Relaxed point defects in GaS (P63/mmc)

Each is one defect in a periodic cell, named by the atoms that it adds and removes. Nearby atoms may have rearranged, and its site needn't be the most stable one. Unless it was free, the lattice is the bulk crystal's, which may come from another functional.

One interstitial O atom (Ga28OS28, charge -2), loosely relaxed in r2SCAN+rVV10:
57
Lattice="7.162 6.2024 0 -1.7905 9.3037 0 0 0 15.5072" pbc="T T T"
S 1.797 5.241 1.495
S 5.33 5.166 1.49
S 3.636 8.277 1.493
S 0.014 2.095 1.559
S 0.001 8.289 1.557
S 1.808 11.385 1.56
S 5.381 11.397 1.637
Ga 3.581 6.232 2.638
Ga 1.802 3.162 2.656
Ga 0.041 6.247 2.662
Ga 7.124 6.201 2.654
Ga 1.821 9.301 2.665
Ga 5.376 9.283 2.659
Ga 3.55 12.454 2.659
O 0.009 10.355 4.237
Ga 1.804 2.901 5.045
Ga -1.59 9.437 5.046
Ga 0.073 6.199 5.111
Ga 3.587 6.228 5.122
Ga 5.328 9.275 5.111
Ga 1.605 9.427 5.062
Ga 3.577 12.505 5.106
S 5.379 11.393 6.094
S 1.827 5.156 6.171
S 5.402 5.231 6.171
S 3.549 8.293 6.178
S -0.065 2.139 6.271
S 0.005 8.189 6.275
S 1.892 11.442 6.265
S 0.042 4.152 9.331
S 3.622 4.151 9.332
S 1.837 7.245 9.328
S 5.413 7.245 9.33
S 0.046 10.347 9.325
S 3.63 10.348 9.329
S 5.41 13.446 9.327
Ga 1.838 3.113 10.392
Ga 0.047 6.22 10.396
Ga 3.629 6.215 10.403
Ga -1.743 9.314 10.39
Ga 1.843 9.312 10.392
Ga 5.422 9.312 10.397
Ga 3.626 12.417 10.397
Ga 1.837 3.11 12.831
Ga 0.047 6.219 12.835
Ga 3.629 6.215 12.839
Ga -1.738 9.315 12.83
Ga 1.842 9.313 12.832
Ga 5.421 9.313 12.835
Ga 3.627 12.418 12.835
S 0.043 4.148 13.902
S 3.619 4.144 13.904
S 1.834 7.249 13.907
S 5.42 7.245 13.903
S 0.047 10.346 13.903
S 3.626 10.35 13.905
S 5.412 13.45 13.906

One interstitial O atom (Ga28OS28), loosely relaxed in r2SCAN+rVV10:
57
Lattice="7.162 6.2024 0 -1.7905 9.3037 0 0 0 15.5072" pbc="T T T"
S 0.101 8.214 1.346
S -0.005 2.194 1.372
S 5.343 5.158 1.529
S 1.801 5.188 1.634
S 3.594 8.302 1.611
S 1.773 11.374 1.627
S 5.377 11.389 1.62
Ga -1.715 9.353 2.161
Ga -0.001 6.281 2.648
Ga 1.729 3.083 2.659
Ga 3.599 6.234 2.662
Ga 1.72 9.277 2.652
Ga 5.415 9.291 2.65
Ga 3.575 12.42 2.663
O -1.216 9.571 3.875
Ga 1.727 3.079 5.09
Ga 3.596 6.235 5.088
Ga -0.002 6.28 5.101
Ga 1.713 9.277 5.091
Ga 5.412 9.29 5.098
Ga 3.574 12.417 5.086
Ga -1.719 9.351 5.59
S 1.8 5.187 6.115
S 3.59 8.303 6.136
S 1.772 11.371 6.121
S 5.377 11.388 6.128
S 5.34 5.156 6.22
S -0.008 2.194 6.377
S 0.098 8.213 6.402
S 3.61 4.143 9.333
S 1.838 7.243 9.348
S 5.406 7.251 9.341
S 0.037 10.347 9.344
S 3.616 10.352 9.328
S 5.399 13.453 9.341
S 0.036 4.161 9.351
Ga 1.829 3.114 10.411
Ga 0.039 6.229 10.413
Ga 3.628 6.206 10.413
Ga -1.753 9.319 10.411
Ga 1.838 9.315 10.408
Ga 5.409 9.323 10.408
Ga 3.613 12.414 10.409
Ga 1.83 3.114 12.843
Ga 0.039 6.229 12.842
Ga 3.629 6.207 12.842
Ga -1.754 9.319 12.842
Ga 1.838 9.314 12.844
Ga 5.409 9.323 12.844
Ga 3.613 12.415 12.845
S 3.611 4.144 13.92
S 0.036 4.161 13.902
S 1.838 7.243 13.907
S 5.406 7.252 13.913
S 0.037 10.347 13.909
S 3.616 10.352 13.924
S 5.398 13.454 13.912

One interstitial O atom (Ga28OS28, charge -1, atomic moments summing to 0.6 μB), loosely relaxed in r2SCAN+rVV10:
57
Lattice="7.162 6.2024 0 -1.7905 9.3037 0 0 0 15.5072" pbc="T T T"
S 5.292 5.186 1.522
S 1.761 5.262 1.521
S -0.055 8.273 1.48
S 1.785 11.441 1.489
S -0.021 2.103 1.578
S 3.514 8.343 1.622
S 5.358 11.416 1.619
Ga 1.795 3.194 2.593
Ga 7.099 6.181 2.589
Ga -0.003 6.273 2.664
Ga 3.541 6.26 2.652
Ga 5.333 9.325 2.652
Ga 1.561 9.451 2.67
Ga 3.526 12.441 2.657
O 0.376 10.131 4.094
Ga 1.907 2.941 4.982
Ga -1.562 9.324 4.976
Ga 0.085 6.2 5.116
Ga 3.607 6.183 5.095
Ga 5.397 9.291 5.076
Ga 3.605 12.453 5.109
Ga 1.696 9.381 5.347
S 0.06 2.064 6.097
S 1.846 5.128 6.147
S 5.442 5.215 6.124
S 5.413 11.368 6.121
S 3.621 8.264 6.168
S -0.02 8.17 6.34
S 1.891 11.478 6.33
S 0.037 4.152 9.328
S 3.619 4.161 9.341
S 1.831 7.25 9.339
S 5.412 7.254 9.328
S 3.622 10.35 9.341
S 0.04 10.352 9.334
S 5.4 13.451 9.343
Ga 1.833 3.121 10.399
Ga 0.039 6.218 10.402
Ga 3.629 6.225 10.409
Ga -1.751 9.322 10.402
Ga 1.833 9.318 10.408
Ga 5.419 9.317 10.406
Ga 3.616 12.419 10.41
Ga 1.831 3.117 12.836
Ga 0.039 6.221 12.84
Ga 3.624 6.226 12.843
Ga -1.753 9.326 12.84
Ga 1.832 9.32 12.844
Ga 5.415 9.319 12.843
Ga 3.616 12.418 12.842
S 0.038 4.153 13.911
S 3.611 4.155 13.904
S 1.826 7.253 13.911
S 5.408 7.255 13.921
S 0.035 10.355 13.91
S 3.619 10.352 13.914
S 5.402 13.456 13.905
